Relaxed surfaces of Ba4Ag2As2SeS (P-3m1)

Miller indices refer to the conventional cell with roughly a = 4.6 Å, c = 16.4 Å. A slab's termination, or an adsorbate's site, needn't be the most stable one. Unless it was free, the lattice is the bulk crystal's, which may come from another functional.

A (10-10) slab (6 Ag, 6 As, 12 Ba, 3 S and 3 Se atoms), relaxed in r2SCAN+rVV10:
30
Lattice="4.6012 0 0 0 16.4172 0 0 0 31.739" pbc="T T F"
Ag 0 12.157 8.314
As 2.301 12.195 9.288
Ba 0 14.493 10.605
Ba 0 9.944 10.718
Ag 2.301 12.245 11.916
Se 2.301 16.395 11.897
S 2.301 8.22 12.052
Ba 0 1.86 13.21
As 0 12.262 13.242
Ba 0 6.429 13.271
As 2.301 4.125 14.425
Ba 2.301 10.067 14.603
Ba 2.301 14.472 14.554
Ag 0 4.123 15.806
Se 0 0 15.87
S 0 8.209 15.87
Ag 0 12.295 15.933
Ba 2.301 6.351 17.136
Ba 2.301 1.945 17.185
As 2.301 12.293 17.314
As 0 4.155 18.497
Ba 0 9.988 18.468
Ba 0 14.557 18.529
S 2.301 8.198 19.687
Se 2.301 0.023 19.842
Ag 2.301 4.172 19.823
Ba 0 6.473 21.021
Ba 0 1.924 21.135
As 2.301 4.222 22.451
Ag 0 4.26 23.425

A (11-28) slab (14 Ag, 14 As, 28 Ba, 7 S and 7 Se atoms), relaxed in r2SCAN+rVV10:
70
Lattice="7.9695 0 0 0 24.6629 0 0 0 25.3555" pbc="T T F"
Ba 6.862 17.351 7.993
Ba 1.062 4.821 8.079
As 2.58 8.328 8.139
Se 0.155 14.447 8.056
Ba 1.456 11.429 8.198
As 5.363 20.792 8.178
S 7.775 2.061 8.334
Ag 0.135 7.88 8.385
Ag 7.817 20.371 8.413
Ba 6.498 23.849 8.397
Ag 3.811 6.426 9.47
Ba 2.716 15.614 9.494
Ag 4.131 18.871 9.458
Ba 5.249 3.169 9.615
As 6.468 6.376 9.634
Ba 5.203 9.565 9.639
Se 3.992 12.61 9.608
As 1.485 18.833 9.603
Ba 2.758 22.011 9.746
S 4.008 0.256 9.794
Ba 6.697 13.901 10.878
Ba 1.3 1.469 10.967
Se 0.004 10.911 11.014
As 5.397 17.093 11.012
As 2.565 4.669 11.083
Ag 0.063 17.133 11.136
S 7.964 23.244 11.092
Ag 7.897 4.705 11.224
Ba 1.319 7.918 11.379
Ba 6.627 20.345 11.416
Ba 2.721 12.211 12.558
As 1.43 15.416 12.621
Ag 4.107 15.413 12.625
Ba 5.268 24.458 12.604
Ag 3.862 3.009 12.731
As 6.539 3.007 12.735
Se 3.985 9.211 12.678
S 3.985 21.543 12.678
Ba 5.249 6.212 12.798
Ba 2.702 18.627 12.751
Ba 1.342 22.74 13.94
Ba 6.651 10.505 13.976
Ag 0.072 13.718 14.132
Ag 7.907 1.29 14.219
As 2.573 1.33 14.344
Se 7.965 7.512 14.342
As 5.405 13.754 14.272
S 0.005 19.842 14.264
Ba 6.669 16.954 14.389
Ba 1.273 4.522 14.478
S 3.961 18.167 15.561
Ba 5.212 21.075 15.609
Se 3.977 5.813 15.747
Ba 2.767 8.858 15.717
As 1.502 12.047 15.721
Ba 2.72 15.254 15.741
As 6.485 24.252 15.753
Ba 5.254 2.809 15.862
Ag 4.158 11.997 15.886
Ag 3.838 24.215 15.898
Ag 0.152 22.715 16.943
Ag 7.834 10.543 16.97
S 0.194 16.362 17.021
Ba 1.471 19.236 16.959
Ba 6.514 6.994 17.158
As 5.39 10.095 17.217
As 2.606 22.294 17.177
Se 7.815 3.976 17.299
Ba 6.908 13.602 17.277
Ba 1.107 1.072 17.363

A (10-14) slab (8 Ag, 8 As, 16 Ba, 4 S and 4 Se atoms), relaxed in r2SCAN+rVV10:
40
Lattice="4.6012 0 0 0 22.8818 0 0 0 26.1968" pbc="T T F"
As 0 1.092 8.128
Ba 2.301 3.435 8.382
Ba 0 20.599 8.502
S 0 5.817 8.762
Ag 2.301 0.148 8.875
Ag 2.301 11.306 8.855
Ba 2.301 7.858 8.995
Se 0 17.363 9.001
Ba 0 14.263 9.445
As 0 10.781 9.621
As 2.301 21.142 10.859
Ba 2.301 17.789 11.154
Ba 0 0.882 11.409
Ag 0 8.778 11.469
S 2.301 3.123 11.608
Se 2.301 14.504 11.653
Ba 0 5.264 11.851
Ag 0 20.267 11.872
Ba 2.301 11.287 12.221
As 2.301 7.893 12.363
As 0 18.44 13.834
Ba 0 15.047 13.976
Ag 2.301 6.067 14.325
Ba 2.301 21.07 14.346
Se 0 11.83 14.544
S 0 0.329 14.589
Ag 2.301 17.556 14.727
Ba 2.301 2.57 14.788
Ba 0 8.545 15.043
As 0 5.192 15.338
As 2.301 15.552 16.575
Ba 2.301 12.071 16.752
Se 2.301 8.97 17.196
Ba 0 18.476 17.202
Ag 0 3.303 17.322
Ag 0 15.027 17.342
S 2.301 20.516 17.435
Ba 2.301 5.735 17.695
Ba 0 0.017 17.815
As 2.301 2.36 18.069

A (10-11) slab (6 Ag, 6 As, 12 Ba, 3 S and 3 Se atoms), relaxed in r2SCAN+rVV10 with the first 15 atoms held:
30
Lattice="4.6012 0 0 2.3006 16.8938 0 0 0 30.1449" pbc="T T F"
Ba 2.301 4.029 12.447
Ag 4.601 10.028 12.536
As 4.601 1.542 13.21
Se 4.601 14.074 13.518
As 2.301 9.712 13.826
Ag 2.301 1.227 14.5
Ba 4.601 7.226 14.59
Ba 2.301 15.635 15.264
S 2.301 5.157 15.454
Ba 4.601 11.573 15.645
Ba 4.601 3.089 16.319
Ag 2.301 9.088 16.408
As 2.301 0.602 17.082
Se 2.301 13.134 17.39
As 4.601 8.772 17.699
Ba 4.601 13.412 8.194
Ag 2.301 10.863 8.861
Se 2.301 15.003 9.628
As 4.601 10.667 9.911
Ba 2.301 8.07 10.84
Ba 4.601 16.573 11.494
S 4.601 6.081 11.584
Ba 2.301 12.513 11.88
Ag 4.601 0.265 18.363
Ba 2.301 6.438 18.472
Ba 4.601 14.575 19.097
S 4.601 4.268 19.194
Ba 2.301 2.311 20.063
As 2.301 16.618 20.897
Ag 4.601 16.417 21.851
